Relaxed surfaces of BaCaSn2 (Cmcm)

Miller indices refer to the conventional cell with roughly a = 5.3 Å, b = 13.9 Å, c = 7.5 Å. A slab's termination, or an adsorbate's site, needn't be the most stable one. Unless it was free, the lattice is the bulk crystal's, which may come from another functional.

A (021) slab (6 Ba, 6 Ca and 12 Sn atoms), relaxed in r2SCAN:
24
Lattice="5.2616 0 0 2.6308 10.2236 0 0 0 29.719" pbc="T T F"
Ba 5.262 4.954 7.822
Sn 2.631 7.361 8.624
Sn 2.631 2.664 8.932
Ca 5.262 0.325 8.99
Sn 2.631 5.231 10.541
Ca 5.262 7.502 10.637
Sn 2.631 0.596 11.008
Ba 5.262 3.117 11.638
Ba 2.631 9.47 12.978
Sn 2.631 1.864 13.726
Ca 2.631 5.201 13.91
Sn 5.262 7.329 14.058
Sn 5.262 9.91 15.662
Ca 5.262 1.815 15.809
Sn 5.262 5.151 15.993
Ba 2.631 7.769 16.741
Ba 2.631 3.898 18.081
Sn 5.262 6.42 18.711
Ca 5.262 9.737 19.082
Sn 5.262 1.785 19.179
Ca 2.631 6.691 20.729
Sn 5.262 4.351 20.788
Sn 2.631 9.878 21.095
Ba 2.631 2.061 21.897

A (010) slab (4 Ba, 4 Ca and 8 Sn atoms), relaxed in r2SCAN:
16
Lattice="5.2616 0 0 0 7.5074 0 0 0 28.773" pbc="T T F"
Ca 0 5.631 8.171
Sn 2.631 4.178 9.452
Sn 2.631 7.083 9.452
Ba 0 1.877 10.046
Ba 0 5.631 11.793
Sn 2.631 0.429 12.389
Sn 2.631 3.325 12.389
Ca 0 1.877 13.929
Ca 2.631 5.631 14.844
Sn 0 4.182 16.384
Sn 0 7.079 16.384
Ba 2.631 1.877 16.98
Ba 2.631 5.631 18.727
Sn 0 0.424 19.321
Sn 0 3.329 19.321
Ca 2.631 1.877 20.602

A (041) slab (8 Ba, 8 Ca and 16 Sn atoms), relaxed in r2SCAN:
32
Lattice="5.2616 0 0 2.6308 16.5411 0 0 0 29.1509" pbc="T T F"
Ca 5.262 3.3 8.08
Ba 5.262 7.633 8.37
Sn 2.631 5.134 8.702
Sn 2.631 2.379 9.779
Sn 2.631 9.537 9.889
Sn 2.631 6.965 11.093
Ba 5.262 0.37 11.25
Ca 2.631 12.392 11.166
Ba 5.262 4.59 11.437
Sn 5.262 14.508 11.776
Ca 5.262 8.983 11.858
Sn 2.631 2.666 12.851
Sn 5.262 11.958 13.139
Sn 2.631 -0.001 14.027
Ca 2.631 5.757 14.293
Ba 2.631 14.211 14.509
Ba 2.631 10.073 14.642
Ca 5.262 1.987 14.858
Sn 5.262 7.744 15.124
Sn 5.262 12.327 16.012
Sn 5.262 5.078 16.299
Ca 5.262 15.301 17.293
Sn 5.262 9.777 17.375
Ba 2.631 3.153 17.714
Ba 2.631 7.374 17.901
Ca 2.631 11.892 17.984
Sn 5.262 0.779 18.058
Sn 2.631 14.747 19.261
Sn 5.262 5.364 19.372
Sn 5.262 2.609 20.449
Ba 2.631 0.111 20.781
Ca 2.631 4.443 21.071

A (130) slab (8 Ba, 8 Ca and 16 Sn atoms), relaxed in r2SCAN:
32
Lattice="7.5074 0 0 0 10.5096 0 0 0 28.6413" pbc="T T F"
Ca 5.631 8.708 8.238
Ba 5.631 4.292 8.562
Sn 4.234 0.963 8.84
Sn 7.028 0.963 8.84
Ba 1.877 3.451 9.648
Sn 0.405 6.781 9.646
Sn 3.349 6.781 9.646
Ca 1.877 9.771 10.124
Ca 5.631 2.051 11.618
Sn 4.16 5.006 11.93
Sn 7.101 5.006 11.93
Ba 5.631 8.512 11.926
Ba 1.877 7.419 13.097
Sn 0.431 0.338 13.23
Sn 3.323 0.338 13.23
Ca 1.877 3.337 13.807
Ca 5.631 5.91 14.834
Sn 4.185 8.909 15.412
Sn 7.076 8.909 15.412
Ba 5.631 1.828 15.544
Ba 1.877 0.735 16.716
Sn 0.406 4.241 16.711
Sn 3.347 4.241 16.711
Ca 1.877 7.196 17.024
Ca 5.631 9.986 18.517
Sn 4.159 2.466 18.995
Sn 7.102 2.466 18.995
Ba 5.631 5.796 18.994
Sn 0.48 8.284 19.802
Sn 3.274 8.284 19.802
Ba 1.877 4.955 20.079
Ca 1.877 0.539 20.403
